Relaxed structures from a DFT study of Ge on W's site in free-standing monolayer 2H-WSe2

They can include metastable forms and reference structures, such as a clean host or a free molecule. Learned potentials proposed many of the starting structures, and made any amorphous part.

A slab (GeSe72W35, charge +1, net moment 1 μB), relaxed in r2SCAN+rVV10:
108
Lattice="19.7951 0 0 -9.8975 17.143 0 0 0 19" pbc="T T F"
Se -0.056 2.173 7.638
Se -8.076 16.019 7.632
Se 3.362 1.941 7.719
Se 6.638 1.91 7.822
Se 1.675 4.847 7.78
Se 4.975 4.795 7.821
Se -1.681 4.87 7.791
Se 0.005 7.661 7.844
Se 3.314 7.652 7.843
Se -6.536 13.255 7.791
Se -3.268 13.32 7.843
Se -4.879 16.174 7.78
Se -1.621 16.188 7.843
Se 9.917 1.906 7.862
Se 13.209 1.893 7.899
Se 14.841 4.743 7.882
Se 8.266 4.769 7.852
Se 11.555 4.757 7.88
Se -3.311 7.636 7.866
Se 6.61 7.631 7.863
Se 9.899 7.619 7.877
Se 13.195 7.612 7.869
Se -4.94 10.458 7.861
Se -1.641 10.484 7.855
Se 1.657 10.493 7.867
Se 4.951 10.485 7.887
Se 8.238 10.477 7.894
Se 11.536 10.465 7.873
Se 0.015 13.334 7.866
Se 3.307 13.337 7.913
Se 6.569 13.339 7.922
Se 9.834 13.336 7.921
Se 1.661 16.189 7.892
Se 4.955 16.162 7.925
Se 16.505 1.83 7.96
Se 8.328 16.225 8.192
Ge 0.537 0.324 9.092
W 3.359 0.034 9.38
W 1.719 2.913 9.383
W 9.891 0.006 9.533
W 11.549 2.85 9.548
W 4.962 2.866 9.456
W 8.258 2.862 9.513
W -1.673 3.023 9.478
W -3.296 5.727 9.529
W -0.003 5.735 9.482
W 3.308 5.735 9.488
W 6.609 5.716 9.514
W 9.899 5.712 9.536
W 13.203 5.717 9.544
W -1.648 8.587 9.523
W 1.66 8.581 9.52
W 4.952 8.566 9.534
W 8.247 8.567 9.546
W 11.554 8.564 9.541
W 14.84 8.57 9.535
W -6.586 11.419 9.523
W -3.29 11.424 9.521
W -0.001 11.431 9.534
W -8.157 14.183 9.462
W -4.943 14.277 9.478
W -1.641 14.29 9.519
W -3.288 17.14 9.487
W 14.844 2.854 9.571
W 3.292 11.417 9.557
W 6.585 11.418 9.575
W 9.898 11.411 9.556
W 1.635 14.282 9.557
W 4.934 14.279 9.613
W 3.293 17.137 9.578
W 8.152 14.2 9.667
W 6.485 17.056 9.704
Se -0.05 1.908 10.977
Se -8.337 16.159 10.964
Se 3.289 1.899 11.085
Se 6.583 1.907 11.15
Se 1.657 4.741 11.124
Se -4.984 16.209 11.121
Se 9.882 1.908 11.201
Se 13.187 1.912 11.232
Se 16.544 1.932 11.219
Se 4.945 4.748 11.151
Se -1.631 4.832 11.201
Se 8.243 4.756 11.191
Se 11.546 4.763 11.206
Se 14.854 4.775 11.213
Se -3.296 7.633 11.194
Se 0.011 7.621 11.172
Se 3.298 7.605 11.186
Se 6.597 7.601 11.2
Se 9.901 7.611 11.207
Se 13.2 7.619 11.212
Se 4.932 10.444 11.223
Se -4.94 10.477 11.194
Se -1.651 10.48 11.198
Se 1.636 10.464 11.207
Se 8.252 10.457 11.226
Se 11.564 10.468 11.206
Se -6.554 13.322 11.184
Se -3.304 13.345 11.169
Se -0.022 13.33 11.208
Se 3.257 13.307 11.239
Se 9.94 13.33 11.207
Se -1.671 16.197 11.183
Se 1.611 16.191 11.22
Se 6.525 13.256 11.313
Se 4.829 16.152 11.328
Se 8.079 16.085 11.368

A slab (GeSe72W35, charge +1, net moment 3 μB), relaxed in r2SCAN+rVV10:
108
Lattice="19.7951 0 0 -9.8975 17.143 0 0 0 19" pbc="T T F"
Se 3.297 1.906 7.849
Se 6.606 1.909 7.832
Se 9.898 1.911 7.828
Se 13.19 1.909 7.834
Se -1.659 4.829 7.802
Se 1.659 4.829 7.801
Se 4.954 4.771 7.832
Se 8.25 4.766 7.833
Se 11.546 4.766 7.834
Se 14.842 4.77 7.834
Se -3.305 7.634 7.832
Se 0 7.642 7.838
Se 3.305 7.634 7.831
Se 6.601 7.621 7.827
Se 9.898 7.62 7.833
Se 13.195 7.62 7.828
Se -4.941 10.468 7.831
Se -1.646 10.481 7.827
Se 1.646 10.482 7.827
Se 4.941 10.469 7.831
Se 8.245 10.473 7.833
Se 11.55 10.472 7.833
Se -6.547 13.296 7.801
Se -3.282 13.326 7.837
Se 0 13.332 7.827
Se 3.282 13.327 7.838
Se 6.547 13.297 7.802
Se -4.889 16.169 7.801
Se -1.636 16.193 7.831
Se 1.637 16.193 7.832
Se 4.888 16.17 7.803
Se 16.498 1.906 7.852
Se -0.001 2.002 7.884
Se 9.897 13.34 7.85
Se -8.166 16.146 7.884
Se 8.165 16.146 7.884
Ge 0.001 0.002 9.5
W 9.897 0.01 9.499
W 4.961 2.867 9.498
W 8.254 2.858 9.498
W 11.542 2.858 9.499
W 14.835 2.867 9.501
W -1.696 2.99 9.501
W 1.696 2.99 9.5
W -3.297 5.733 9.5
W 0 5.732 9.5
W 3.298 5.733 9.498
W 6.6 5.723 9.498
W 9.898 5.717 9.498
W 13.196 5.723 9.499
W -1.654 8.587 9.499
W 1.655 8.587 9.498
W 4.955 8.571 9.498
W 8.244 8.571 9.498
W 11.552 8.571 9.499
W 14.84 8.571 9.499
W -6.584 11.425 9.499
W -3.29 11.421 9.499
W 0 11.432 9.499
W 3.291 11.421 9.499
W 6.584 11.425 9.499
W 9.898 11.418 9.499
W -8.158 14.184 9.5
W 8.158 14.183 9.5
W -4.936 14.282 9.499
W -1.636 14.287 9.499
W 1.636 14.287 9.499
W 4.936 14.281 9.5
W -6.462 17.121 9.499
W -3.286 17.137 9.498
W 3.286 17.137 9.501
W 6.462 17.121 9.501
Se 3.298 1.907 11.149
Se 0.001 2.003 11.117
Se 9.898 13.338 11.15
Se -8.164 16.146 11.117
Se 8.166 16.146 11.117
Se 6.606 1.909 11.164
Se 9.897 1.911 11.17
Se 13.189 1.909 11.167
Se 16.498 1.906 11.151
Se -1.658 4.83 11.199
Se 1.66 4.83 11.197
Se 4.954 4.771 11.164
Se 8.25 4.766 11.163
Se 11.545 4.766 11.164
Se 14.841 4.771 11.166
Se -3.305 7.635 11.167
Se 0.001 7.643 11.16
Se 3.305 7.634 11.166
Se 6.601 7.62 11.169
Se 9.898 7.62 11.163
Se 13.194 7.621 11.17
Se -4.941 10.468 11.166
Se -1.646 10.482 11.171
Se 1.646 10.481 11.17
Se 4.941 10.468 11.166
Se 8.245 10.472 11.165
Se 11.55 10.472 11.165
Se -6.546 13.296 11.198
Se -3.281 13.326 11.16
Se 0 13.332 11.171
Se 3.281 13.326 11.161
Se 6.547 13.296 11.198
Se -4.888 16.17 11.197
Se -1.636 16.193 11.166
Se 1.635 16.192 11.167
Se 4.888 16.169 11.199

A slab (GeSe72W35, charge +1, net moment 1 μB), relaxed in HSE06:
108
Lattice="19.7233 0 0 -9.8616 17.0809 0 0 0 19" pbc="T T F"
Se 6.583 1.898 7.839
Se 9.862 1.9 7.832
Se 13.141 1.898 7.839
Se 8.22 4.745 7.838
Se 11.504 4.745 7.838
Se -1.654 4.812 7.807
Se 1.654 4.813 7.806
Se 4.936 4.754 7.836
Se 14.788 4.753 7.836
Se -3.292 7.606 7.835
Se 0 7.613 7.84
Se 3.292 7.606 7.835
Se 6.577 7.589 7.833
Se 9.862 7.588 7.837
Se 13.147 7.589 7.833
Se -4.92 10.425 7.835
Se -1.639 10.441 7.831
Se 1.639 10.441 7.831
Se 4.92 10.425 7.834
Se 8.214 10.428 7.838
Se 11.51 10.429 7.838
Se -6.518 13.239 7.802
Se 6.518 13.238 7.802
Se -3.27 13.275 7.843
Se 0 13.281 7.831
Se 3.27 13.275 7.843
Se -4.87 16.105 7.803
Se -1.629 16.13 7.835
Se 1.629 16.13 7.835
Se 4.87 16.105 7.803
Se 3.29 1.897 7.856
Se 16.434 1.896 7.856
Se 0 1.992 7.893
Se 9.862 13.285 7.861
Se -8.139 16.08 7.893
Se 8.138 16.079 7.892
W 9.862 0.007 9.5
W 8.225 2.845 9.5
W 11.499 2.844 9.5
W 4.943 2.858 9.5
W 14.781 2.858 9.5
W -1.686 2.978 9.5
W 1.686 2.978 9.5
W -3.288 5.715 9.5
W 0 5.713 9.5
W 3.288 5.715 9.5
W 6.576 5.698 9.5
W 9.862 5.693 9.5
W 13.148 5.698 9.5
W 4.935 8.537 9.5
W 8.214 8.534 9.5
W 11.509 8.534 9.5
W 14.788 8.537 9.5
W -1.648 8.554 9.5
W 1.648 8.554 9.5
W -6.555 11.377 9.5
W -3.278 11.375 9.5
W 0 11.389 9.5
W 3.278 11.375 9.5
W 6.555 11.376 9.5
W 9.861 11.37 9.5
W -8.113 14.125 9.5
W 8.114 14.125 9.5
W -4.921 14.226 9.5
W -1.629 14.233 9.5
W 1.629 14.232 9.5
W 4.921 14.225 9.5
W -6.433 17.055 9.5
W -3.273 17.068 9.5
W 3.273 17.068 9.5
W 6.433 17.055 9.5
Ge 9.86 17.079 9.5
Se 3.291 1.897 11.144
Se 16.433 1.896 11.144
Se 0 1.992 11.108
Se 9.862 13.285 11.139
Se -8.138 16.08 11.107
Se 8.138 16.079 11.108
Se 6.583 1.899 11.16
Se 9.862 1.9 11.168
Se 13.141 1.898 11.161
Se 8.22 4.745 11.161
Se 11.504 4.745 11.161
Se -1.654 4.813 11.193
Se 1.654 4.813 11.193
Se 4.936 4.754 11.163
Se 14.788 4.754 11.163
Se -3.292 7.606 11.165
Se 0 7.613 11.159
Se 3.292 7.606 11.164
Se 6.577 7.589 11.166
Se 9.862 7.588 11.162
Se 13.147 7.589 11.166
Se -4.92 10.425 11.165
Se -1.639 10.441 11.168
Se 1.639 10.441 11.168
Se 4.92 10.425 11.165
Se 8.213 10.428 11.161
Se 11.51 10.428 11.161
Se -6.518 13.238 11.198
Se 6.518 13.238 11.198
Se -3.27 13.275 11.157
Se 0 13.281 11.169
Se 3.27 13.275 11.157
Se -4.87 16.106 11.197
Se -1.629 16.13 11.164
Se 1.629 16.13 11.164
Se 4.87 16.105 11.197

A slab (GeSe72W35, charge +1, net moment 1 μB), relaxed in HSE06:
108
Lattice="19.7233 0 0 -9.8616 17.0809 0 0 0 19" pbc="T T F"
Se -8.052 15.967 7.64
Se 3.352 1.938 7.727
Se -0.052 2.176 7.657
Se 6.617 1.903 7.831
Se 1.67 4.834 7.791
Se 4.958 4.78 7.828
Se -1.676 4.854 7.806
Se -6.518 13.208 7.797
Se -4.865 16.117 7.786
Se 9.885 1.898 7.876
Se 13.164 1.884 7.918
Se 11.516 4.736 7.897
Se 14.788 4.72 7.903
Se 8.239 4.751 7.863
Se -3.3 7.606 7.881
Se 0.004 7.634 7.856
Se 3.302 7.627 7.852
Se 6.585 7.604 7.872
Se 9.864 7.588 7.887
Se 13.148 7.58 7.883
Se -4.923 10.419 7.87
Se -1.637 10.446 7.866
Se 4.93 10.446 7.896
Se 8.204 10.434 7.902
Se 11.495 10.421 7.882
Se 1.649 10.457 7.878
Se -3.26 13.273 7.853
Se 0.014 13.286 7.877
Se 3.292 13.288 7.924
Se 6.541 13.286 7.933
Se 9.795 13.274 7.922
Se -1.616 16.129 7.854
Se 1.656 16.13 7.908
Se 4.939 16.104 7.943
Se 16.453 1.821 7.991
Se 8.291 16.158 8.194
Ge 0.512 0.316 9.096
W 3.346 0.038 9.384
W 1.721 2.909 9.392
W 9.853 0.005 9.543
W 4.946 2.858 9.461
W 8.23 2.851 9.521
W -1.659 3.022 9.498
W -3.283 5.706 9.543
W -0.003 5.717 9.493
W 3.298 5.717 9.493
W 6.586 5.696 9.519
W 9.864 5.69 9.546
W 4.934 8.536 9.54
W 11.512 8.53 9.549
W 14.785 8.54 9.544
W -1.643 8.557 9.532
W 1.654 8.551 9.526
W -6.563 11.377 9.526
W -3.282 11.384 9.527
W -0.004 11.39 9.541
W -8.139 14.133 9.459
W -4.932 14.229 9.481
W -1.638 14.239 9.525
W -3.279 17.077 9.492
W 11.509 2.837 9.562
W 14.787 2.841 9.592
W 13.157 5.695 9.558
W 8.217 8.533 9.552
W 3.28 11.376 9.564
W 6.558 11.372 9.581
W 9.86 11.363 9.558
W 1.628 14.229 9.567
W 4.91 14.225 9.623
W 3.281 17.074 9.593
W 8.13 14.138 9.666
W 6.46 16.982 9.727
Se -0.034 1.917 10.988
Se -8.323 16.115 10.959
Se 3.283 1.894 11.088
Se 1.657 4.729 11.129
Se -4.972 16.152 11.121
Se 6.558 1.9 11.151
Se 9.844 1.9 11.208
Se 13.136 1.902 11.247
Se 16.492 1.926 11.232
Se 4.928 4.732 11.153
Se 8.212 4.738 11.194
Se 11.503 4.746 11.215
Se -1.622 4.823 11.214
Se 14.801 4.758 11.226
Se -3.285 7.608 11.201
Se 0.011 7.597 11.178
Se 3.286 7.579 11.188
Se 6.572 7.573 11.202
Se 9.864 7.583 11.211
Se 13.152 7.592 11.219
Se -4.925 10.442 11.198
Se -1.649 10.444 11.202
Se 1.628 10.427 11.21
Se 4.913 10.405 11.227
Se 8.221 10.415 11.228
Se 11.522 10.429 11.207
Se -6.54 13.28 11.181
Se -3.299 13.299 11.17
Se -0.026 13.282 11.212
Se 3.242 13.255 11.246
Se 9.907 13.273 11.205
Se -1.67 16.137 11.186
Se 1.601 16.13 11.228
Se 6.505 13.207 11.313
Se 4.805 16.086 11.341
Se 8.058 16.024 11.36

A slab (GeSe72W35, charge +1, net moment 3 μB), relaxed in HSE06:
108
Lattice="19.7233 0 0 -9.8616 17.0809 0 0 0 19" pbc="T T F"
Se 6.583 1.898 7.837
Se 9.862 1.9 7.832
Se 13.14 1.898 7.837
Se 8.22 4.745 7.838
Se 11.504 4.745 7.838
Se -1.653 4.807 7.804
Se 1.653 4.807 7.804
Se 4.936 4.751 7.837
Se 14.787 4.751 7.837
Se -3.293 7.603 7.836
Se 0 7.61 7.842
Se 3.293 7.603 7.835
Se 6.577 7.59 7.832
Se 9.862 7.589 7.838
Se 13.146 7.59 7.832
Se -4.923 10.427 7.836
Se -1.64 10.44 7.832
Se 1.64 10.44 7.832
Se 4.923 10.427 7.836
Se 8.215 10.43 7.837
Se 11.509 10.43 7.838
Se -6.524 13.245 7.805
Se 6.524 13.245 7.804
Se -3.271 13.275 7.842
Se 0 13.28 7.832
Se 3.271 13.275 7.842
Se -4.871 16.108 7.805
Se -1.63 16.13 7.836
Se 1.63 16.13 7.836
Se 4.871 16.108 7.805
Se 3.288 1.897 7.854
Se 16.435 1.898 7.855
Se -0.001 1.989 7.89
Se 9.862 13.285 7.855
Se -8.137 16.085 7.89
Se 8.137 16.085 7.889
Ge 0.001 -0.001 9.5
W 9.862 0.006 9.5
W 8.224 2.845 9.499
W 11.499 2.845 9.5
W 4.945 2.855 9.499
W 14.778 2.855 9.5
W -1.691 2.977 9.5
W 1.691 2.977 9.5
W -3.285 5.71 9.5
W 0 5.706 9.5
W 3.285 5.709 9.499
W 6.576 5.699 9.499
W 9.862 5.693 9.499
W 13.147 5.699 9.5
W 4.937 8.537 9.499
W 8.214 8.536 9.5
W 11.51 8.536 9.5
W 14.787 8.537 9.5
W -1.648 8.552 9.5
W 1.649 8.552 9.499
W -6.559 11.381 9.5
W -3.279 11.376 9.5
W 0 11.387 9.5
W 3.279 11.376 9.5
W 6.559 11.38 9.5
W 9.861 11.37 9.5
W -8.128 14.128 9.501
W 8.128 14.127 9.5
W -4.92 14.228 9.5
W -1.63 14.232 9.5
W 1.631 14.232 9.5
W 4.92 14.227 9.5
W -6.437 17.056 9.5
W -3.274 17.07 9.5
W 3.274 17.071 9.5
W 6.437 17.056 9.5
Se 3.288 1.898 11.145
Se 16.435 1.898 11.145
Se 0 1.99 11.111
Se 9.861 13.284 11.145
Se -8.137 16.086 11.111
Se 8.138 16.085 11.11
Se 6.583 1.899 11.162
Se 9.862 1.9 11.167
Se 13.14 1.899 11.162
Se 8.22 4.745 11.161
Se 11.503 4.746 11.161
Se -1.653 4.808 11.195
Se 1.653 4.808 11.195
Se 4.936 4.751 11.162
Se 14.787 4.752 11.162
Se -3.293 7.604 11.164
Se 0 7.61 11.157
Se 3.293 7.603 11.163
Se 6.577 7.589 11.166
Se 9.862 7.589 11.161
Se 13.146 7.59 11.167
Se -4.923 10.427 11.164
Se -1.64 10.44 11.167
Se 1.64 10.44 11.167
Se 4.923 10.427 11.163
Se 8.214 10.43 11.162
Se 11.509 10.43 11.162
Se -6.524 13.245 11.196
Se 6.524 13.244 11.196
Se -3.271 13.275 11.158
Se 0 13.28 11.168
Se 3.271 13.275 11.157
Se -4.87 16.108 11.196
Se -1.63 16.13 11.164
Se 1.63 16.13 11.164
Se 4.871 16.108 11.195

A slab (GeSe72W35, charge +1, net moment 1 μB), relaxed in HSE06:
108
Lattice="19.7233 0 0 -9.8616 17.0809 0 0 0 19" pbc="T T F"
Se 6.583 1.899 7.839
Se 9.862 1.9 7.832
Se 13.141 1.898 7.839
Se 8.22 4.745 7.838
Se 11.504 4.745 7.838
Se -1.653 4.812 7.806
Se 1.655 4.813 7.806
Se 4.936 4.754 7.836
Se 14.789 4.753 7.837
Se -3.292 7.606 7.835
Se 0 7.613 7.841
Se 3.292 7.606 7.835
Se 6.577 7.589 7.833
Se 9.862 7.588 7.837
Se 13.147 7.589 7.833
Se -4.921 10.426 7.835
Se -1.639 10.441 7.831
Se 1.639 10.441 7.831
Se 4.92 10.425 7.835
Se 8.214 10.428 7.838
Se 11.51 10.428 7.838
Se -6.519 13.24 7.802
Se 6.518 13.238 7.802
Se -3.271 13.275 7.843
Se 0 13.281 7.831
Se 3.27 13.275 7.843
Se -4.871 16.106 7.803
Se -1.63 16.13 7.835
Se 1.63 16.13 7.835
Se 4.87 16.105 7.803
Se 3.291 1.897 7.856
Se 16.435 1.896 7.857
Se 0.001 1.992 7.894
Se 9.862 13.284 7.86
Se -8.139 16.08 7.894
Se 8.138 16.078 7.892
W 9.862 0.007 9.5
Ge 19.721 -0.001 9.501
W 8.225 2.845 9.499
W 11.499 2.844 9.499
W 4.944 2.858 9.5
W 14.781 2.857 9.5
W -1.685 2.979 9.501
W 1.687 2.979 9.501
W -3.287 5.715 9.5
W 0.001 5.712 9.5
W 3.288 5.714 9.5
W 6.577 5.698 9.5
W 9.862 5.693 9.499
W 13.148 5.698 9.499
W 4.936 8.537 9.5
W 8.214 8.534 9.5
W 11.51 8.534 9.5
W 14.788 8.537 9.499
W -1.648 8.554 9.499
W 1.648 8.554 9.5
W -6.555 11.378 9.5
W -3.278 11.375 9.5
W 0 11.389 9.5
W 3.278 11.375 9.5
W 6.555 11.376 9.5
W 9.861 11.369 9.5
W -8.115 14.125 9.501
W 8.114 14.124 9.5
W -4.922 14.226 9.5
W -1.629 14.233 9.5
W 1.629 14.232 9.5
W 4.921 14.225 9.5
W -6.433 17.055 9.5
W -3.273 17.068 9.5
W 3.273 17.068 9.5
W 6.432 17.054 9.499
Se 3.291 1.897 11.145
Se 16.434 1.896 11.143
Se 0.001 1.994 11.109
Se 9.861 13.284 11.14
Se -8.139 16.081 11.107
Se 8.138 16.078 11.107
Se 6.583 1.899 11.16
Se 9.862 1.9 11.167
Se 13.141 1.898 11.161
Se 8.221 4.745 11.161
Se 11.504 4.745 11.161
Se -1.654 4.814 11.194
Se 1.655 4.813 11.194
Se 4.936 4.754 11.163
Se 14.788 4.754 11.163
Se -3.292 7.606 11.164
Se 0 7.613 11.159
Se 3.292 7.606 11.164
Se 6.577 7.589 11.166
Se 9.862 7.588 11.162
Se 13.147 7.589 11.166
Se -4.92 10.425 11.164
Se -1.639 10.441 11.168
Se 1.639 10.441 11.168
Se 4.92 10.425 11.165
Se 8.213 10.428 11.162
Se 11.51 10.428 11.161
Se -6.518 13.239 11.198
Se 6.518 13.238 11.198
Se -3.27 13.275 11.157
Se 0 13.281 11.168
Se 3.27 13.275 11.157
Se -4.87 16.106 11.197
Se -1.629 16.13 11.164
Se 1.629 16.13 11.164
Se 4.87 16.105 11.197

A slab (GeSe72W35, net moment 2 μB), relaxed in HSE06:
108
Lattice="19.7233 0 0 -9.8616 17.0809 0 0 0 19" pbc="T T F"
Se 6.583 1.896 7.841
Se 9.862 1.9 7.835
Se 13.141 1.896 7.841
Se 8.22 4.745 7.839
Se 11.505 4.745 7.839
Se -1.653 4.82 7.808
Se 1.654 4.821 7.808
Se 4.934 4.753 7.84
Se 14.79 4.752 7.84
Se -3.292 7.61 7.834
Se 0 7.617 7.84
Se 3.292 7.61 7.834
Se 6.576 7.59 7.836
Se 9.862 7.59 7.839
Se 13.147 7.59 7.835
Se -4.917 10.426 7.834
Se -1.638 10.442 7.832
Se 1.638 10.442 7.832
Se 4.917 10.425 7.834
Se 8.212 10.432 7.841
Se 11.511 10.432 7.841
Se -6.516 13.239 7.809
Se 6.515 13.238 7.809
Se -3.267 13.273 7.841
Se 0 13.279 7.832
Se 3.266 13.273 7.841
Se -4.862 16.104 7.808
Se -1.626 16.127 7.834
Se 1.626 16.127 7.834
Se 4.862 16.103 7.808
Se 3.286 1.897 7.861
Se 16.439 1.896 7.862
Se 0.001 2.004 7.895
Se 9.862 13.286 7.862
Se -8.131 16.081 7.897
Se 8.128 16.078 7.895
Ge 0 -0.001 9.499
W 9.861 0.002 9.5
W 8.224 2.846 9.5
W 11.501 2.846 9.5
W 4.94 2.853 9.5
W 14.784 2.852 9.5
W -1.68 2.986 9.5
W 1.682 2.985 9.5
W -3.287 5.724 9.5
W 0 5.721 9.5
W 3.287 5.725 9.499
W 6.577 5.698 9.5
W 9.862 5.694 9.5
W 13.147 5.698 9.5
W 4.932 8.54 9.5
W 8.216 8.536 9.5
W 11.508 8.536 9.5
W 14.791 8.54 9.5
W -1.649 8.557 9.5
W 1.649 8.557 9.5
W -6.548 11.373 9.5
W -3.276 11.375 9.5
W 0 11.388 9.5
W 3.276 11.375 9.5
W 6.547 11.372 9.5
W 9.861 11.376 9.5
W -8.119 14.133 9.5
W 8.119 14.132 9.5
W -4.909 14.222 9.5
W -1.627 14.231 9.5
W 1.627 14.23 9.5
W 4.908 14.221 9.5
W -6.437 17.046 9.5
W 6.436 17.043 9.5
W -3.262 17.065 9.5
W 3.262 17.065 9.5
Se 3.286 1.898 11.138
Se 16.439 1.896 11.138
Se 0.001 2.004 11.104
Se 9.862 13.285 11.139
Se -8.13 16.081 11.103
Se 8.129 16.078 11.104
Se 6.583 1.897 11.159
Se 9.862 1.9 11.164
Se 13.141 1.897 11.159
Se 8.22 4.745 11.16
Se 11.504 4.745 11.16
Se -1.653 4.82 11.192
Se 1.654 4.821 11.191
Se 4.934 4.753 11.159
Se 14.79 4.753 11.159
Se -3.291 7.61 11.165
Se 0 7.617 11.159
Se 3.292 7.61 11.166
Se 6.576 7.59 11.163
Se 9.862 7.59 11.161
Se 13.147 7.59 11.164
Se -4.917 10.426 11.166
Se -1.638 10.442 11.168
Se 1.638 10.442 11.168
Se 4.917 10.425 11.166
Se 8.212 10.431 11.159
Se 11.511 10.432 11.159
Se -6.515 13.239 11.192
Se 6.515 13.238 11.191
Se -3.266 13.273 11.159
Se 0 13.279 11.168
Se 3.266 13.273 11.159
Se -4.862 16.104 11.192
Se -1.626 16.127 11.166
Se 1.626 16.127 11.165
Se 4.862 16.103 11.192

A slab (GeSe72W35, net moment 2 μB), relaxed in HSE06:
108
Lattice="19.7233 0 0 -9.8616 17.0809 0 0 0 19" pbc="T T F"
Se 0 2.079 7.658
Se -1.669 4.844 7.715
Se 1.668 4.844 7.714
Se 3.308 1.856 7.807
Se 6.586 1.886 7.81
Se 9.862 1.894 7.808
Se 13.137 1.886 7.812
Se 16.414 1.856 7.809
Se 8.223 4.746 7.811
Se 11.501 4.746 7.812
Se 4.943 4.753 7.79
Se 14.78 4.753 7.792
Se -3.303 7.623 7.797
Se 0 7.64 7.78
Se 3.303 7.623 7.797
Se 6.584 7.603 7.819
Se 9.862 7.6 7.829
Se 13.139 7.602 7.82
Se -4.941 10.449 7.834
Se 4.942 10.45 7.835
Se -1.648 10.457 7.813
Se 1.648 10.457 7.813
Se -3.294 13.28 7.846
Se 0 13.286 7.821
Se 3.294 13.281 7.848
Se -4.893 16.094 7.826
Se -1.635 16.122 7.821
Se 1.636 16.122 7.822
Se 4.893 16.094 7.828
Se 8.225 10.449 7.866
Se 11.498 10.448 7.866
Se -6.593 13.29 7.884
Se 6.593 13.291 7.885
Se 9.862 13.289 7.924
Se -8.204 16.178 8.018
Se 8.206 16.18 8.022
W -1.653 2.957 9.342
W 1.653 2.957 9.34
W -3.288 5.715 9.442
W 0 5.72 9.407
W 3.288 5.715 9.441
W 9.862 0.003 9.479
W 8.223 2.844 9.471
W 11.501 2.844 9.472
W 4.94 2.857 9.453
W 14.783 2.857 9.455
W 6.574 5.696 9.467
W 9.862 5.693 9.477
W 13.149 5.696 9.468
W -4.934 8.543 9.481
W 4.934 8.543 9.481
W 8.218 8.531 9.5
W 11.506 8.531 9.5
W -1.647 8.553 9.459
W 1.647 8.553 9.459
W -6.561 11.376 9.525
W -3.284 11.377 9.495
W 0 11.389 9.481
W 3.284 11.377 9.495
W 6.562 11.376 9.526
W -4.918 14.228 9.529
W -1.634 14.229 9.492
W 1.634 14.229 9.493
W 4.918 14.228 9.531
W -6.434 17.049 9.542
W 6.434 17.05 9.544
W -3.269 17.069 9.488
W 3.269 17.069 9.489
W 9.862 11.37 9.553
W 8.198 14.15 9.613
W 11.526 14.15 9.613
Ge 9.864 16.486 9.84
Se 0 1.787 10.817
Se 3.248 1.945 11.079
Se 6.572 1.91 11.13
Se 9.861 1.903 11.138
Se 13.151 1.911 11.132
Se 16.475 1.946 11.081
Se 8.214 4.742 11.131
Se 11.509 4.742 11.132
Se -1.622 4.758 11.085
Se 1.622 4.758 11.084
Se 4.92 4.751 11.115
Se 14.803 4.751 11.117
Se -3.278 7.588 11.125
Se 0 7.586 11.103
Se 3.278 7.587 11.124
Se 6.566 7.575 11.145
Se 13.157 7.576 11.146
Se -1.634 10.426 11.143
Se 1.634 10.426 11.143
Se -1.623 16.133 11.148
Se 1.622 16.133 11.149
Se 9.861 7.573 11.156
Se -4.911 10.414 11.166
Se 4.911 10.414 11.166
Se 8.203 10.403 11.187
Se 11.521 10.404 11.187
Se -6.521 13.231 11.226
Se 6.521 13.231 11.227
Se -3.259 13.266 11.164
Se 0 13.276 11.155
Se 3.259 13.265 11.165
Se -4.833 16.114 11.213
Se 4.833 16.114 11.215
Se 9.862 13.223 11.27
Se -7.991 16.06 11.342
Se 7.995 16.062 11.34
